Relaxed surfaces of Al3IrRe (I41/amd)

Miller indices refer to the conventional cell with roughly a = 4.4 Å, c = 28.4 Å. A slab's termination, or an adsorbate's site, needn't be the most stable one. Unless it was free, the lattice is the bulk crystal's, which may come from another functional.

A (001) slab (12 Al, 4 Ir and 4 Re atoms), relaxed in RPBE:
20
Lattice="4.4758 0 0 0 4.4758 0 0 0 27.4189" pbc="T T F"
Al 2.238 0 7.341
Al 0 2.238 7.347
Re 0 0 8.477
Ir 2.238 2.238 8.675
Al 2.238 0 10.133
Al 0 2.238 10.153
Ir 0 0 11.618
Re 2.238 2.238 11.663
Al 2.238 0 12.913
Al 0 2.238 12.981
Al 2.238 2.238 14.438
Al 0 0 14.506
Ir 2.238 0 15.801
Re 0 2.238 15.756
Al 0 0 17.286
Al 2.238 2.238 17.266
Ir 0 2.238 18.744
Re 2.238 0 18.942
Al 0 0 20.078
Al 2.238 2.238 20.072

A (001) slab with CO added as an adsorbate (24 Al, 1 C, 8 Ir, 1 O and 8 Re atoms), relaxed in RPBE with the first 28 atoms held:
42
Lattice="4.4758 4.4758 0 -4.4758 4.4758 0 0 0 27.4189" pbc="T T F"
Al 0 2.238 6.097
Al -2.238 4.476 6.091
Al 2.238 4.476 6.091
Al 0 6.714 6.097
Re 0 0 7.227
Re 0 4.476 7.227
Ir -2.238 2.238 7.425
Ir 2.238 2.238 7.425
Al 0 2.238 8.903
Al -2.238 4.476 8.883
Al 2.238 4.476 8.883
Al 0 6.714 8.903
Ir 0 0 10.368
Re -2.238 2.238 10.413
Re 2.238 2.238 10.413
Ir 0 4.476 10.368
Al 0 2.238 11.731
Al -2.238 4.476 11.663
Al 2.238 4.476 11.663
Al 0 6.714 11.731
Al -2.238 2.238 13.188
Al 2.238 2.238 13.188
Al 0 0 13.256
Al 0 4.476 13.256
Re 0 2.238 14.506
Re 0 6.714 14.506
Ir -2.238 4.476 14.551
Ir 2.238 4.476 14.551
Al -2.238 2.278 15.997
Al -4.427 4.476 16.022
Al -0.051 4.476 16.022
Al -2.238 6.674 15.997
Re 2.235 4.476 17.474
Ir 0 2.238 17.564
Ir 0 6.714 17.563
Re -2.241 4.476 18.217
Al 2.24 2.421 18.825
Al 0.183 4.477 18.833
Al 4.287 4.476 18.83
Al 2.24 6.531 18.825
C -2.241 4.477 20.112
O -2.241 4.48 21.304

A (001) slab (24 Al, 8 Ir and 8 Re atoms), relaxed in RPBE with the first 28 atoms held:
40
Lattice="4.4758 4.4758 0 -4.4758 4.4758 0 0 0 27.4189" pbc="T T F"
Al 0 2.238 6.097
Al -2.238 4.476 6.091
Al 2.238 4.476 6.091
Al 0 6.714 6.097
Re 0 0 7.227
Re 0 4.476 7.227
Ir -2.238 2.238 7.425
Ir 2.238 2.238 7.425
Al 0 2.238 8.903
Al -2.238 4.476 8.883
Al 2.238 4.476 8.883
Al 0 6.714 8.903
Ir 0 0 10.368
Re -2.238 2.238 10.413
Re 2.238 2.238 10.413
Ir 0 4.476 10.368
Al 0 2.238 11.731
Al -2.238 4.476 11.663
Al 2.238 4.476 11.663
Al 0 6.714 11.731
Al -2.238 2.238 13.188
Al 2.238 2.238 13.188
Al 0 0 13.256
Al 0 4.476 13.256
Re 0 2.238 14.506
Re 0 6.714 14.506
Ir -2.238 4.476 14.551
Ir 2.238 4.476 14.551
Al -0.001 0 16.036
Al -2.238 2.237 16.014
Al 2.238 2.238 16.014
Al 0 4.476 16.036
Ir 0 2.238 17.494
Ir 0 6.714 17.493
Re -2.238 4.476 17.695
Re 2.238 4.476 17.699
Al 0.001 0 18.825
Al -2.238 2.239 18.819
Al -0.001 4.476 18.825
Al -2.238 6.713 18.82
